Relaxed structures: Pbca HfO2(001) on Pmc21 ScAlN2(010) [wurtzite (10-10)]

1 cell of HfO2(001) on 3 of ScAlN2(010), with [100] along [001]; the film is strained by +0.0% and −2.1% in the plane and +0.8% along its normal. The learned potential PET-MAD placed the film on the substrate, for up to three pairs of terminations. DFT then relaxed up to 6 Å on each side of the interface, with the rest of the substrate held and the rest of the film rigid, and the same atoms of each slab alone.

The strained slab of Pbca HfO2(001) alone (28 Hf and 56 O atoms), relaxed in r2SCAN+rVV10:
84
Lattice="0 4.9339 0 -9.9652 0 0 0 0 32" pbc="T T F"
O -5.261 1.336 7.026
O -0.279 4.072 7.026
O -8.107 1.853 7.333
O -3.125 3.554 7.335
Hf -4.047 0.218 8.057
Hf -9.03 0.257 8.057
Hf -6.462 2.427 8.233
Hf -1.479 2.981 8.234
O -2.319 1.033 8.634
O -7.302 4.374 8.634
O -0.074 1.564 9.393
O -5.056 3.844 9.394
O -5.03 1.39 9.54
O -0.047 4.019 9.541
O -7.413 1.944 10.028
O -2.429 3.463 10.03
Hf -6.386 0.155 10.537
Hf -1.404 0.319 10.536
Hf -9.09 2.74 10.915
Hf -4.107 2.668 10.916
O -3.157 0.85 11.4
O -8.139 4.555 11.402
O -0.488 1.518 11.973
O -5.471 3.892 11.973
O -5.52 1.419 12.137
O -0.538 3.99 12.137
O -8.155 2.133 12.726
O -3.179 3.266 12.731
Hf -4.104 0.21 13.19
Hf -9.088 0.267 13.189
Hf -6.403 2.737 13.557
Hf -1.42 2.675 13.557
O -2.349 0.808 14.018
O -7.329 4.611 14.018
O -5.018 1.487 14.624
O -0.038 3.93 14.625
O -0.038 1.463 14.748
O -5.017 3.954 14.748
O -7.327 2.145 15.356
O -2.349 3.276 15.355
Hf -1.418 0.207 15.817
Hf -6.401 0.271 15.817
Hf -9.088 2.733 16.183
Hf -4.106 2.676 16.183
O -3.179 0.798 16.642
O -8.156 4.602 16.646
O -0.502 1.477 17.253
O -5.489 3.925 17.251
O -5.487 1.458 17.376
O -0.502 3.944 17.373
O -8.155 2.133 17.979
O -3.179 3.266 17.984
Hf -4.104 0.21 18.443
Hf -9.088 0.267 18.442
Hf -6.403 2.737 18.81
Hf -1.42 2.675 18.811
O -2.349 0.808 19.272
O -7.329 4.611 19.272
O -4.989 1.525 19.864
O -0.004 3.889 19.863
O -0.055 1.429 20.03
O -5.038 3.985 20.03
O -7.352 2.086 20.595
O -2.367 3.331 20.595
Hf -1.413 0.202 21.084
Hf -6.395 0.28 21.082
Hf -9.099 2.625 21.468
Hf -4.115 2.791 21.469
O -3.086 1.007 21.976
O -8.068 4.407 21.978
O -5.469 1.551 22.457
O -0.486 3.866 22.457
O -0.461 1.385 22.62
O -5.443 4.032 22.622
O -8.175 1.899 23.371
O -3.19 3.517 23.367
Hf -4.043 0.516 23.763
Hf -9.024 4.9 23.764
Hf -6.455 2.728 23.948
Hf -1.47 2.688 23.947
O -2.421 1.117 24.696
O -7.403 4.299 24.695
O -5.261 1.579 24.977
O -0.282 3.843 24.978
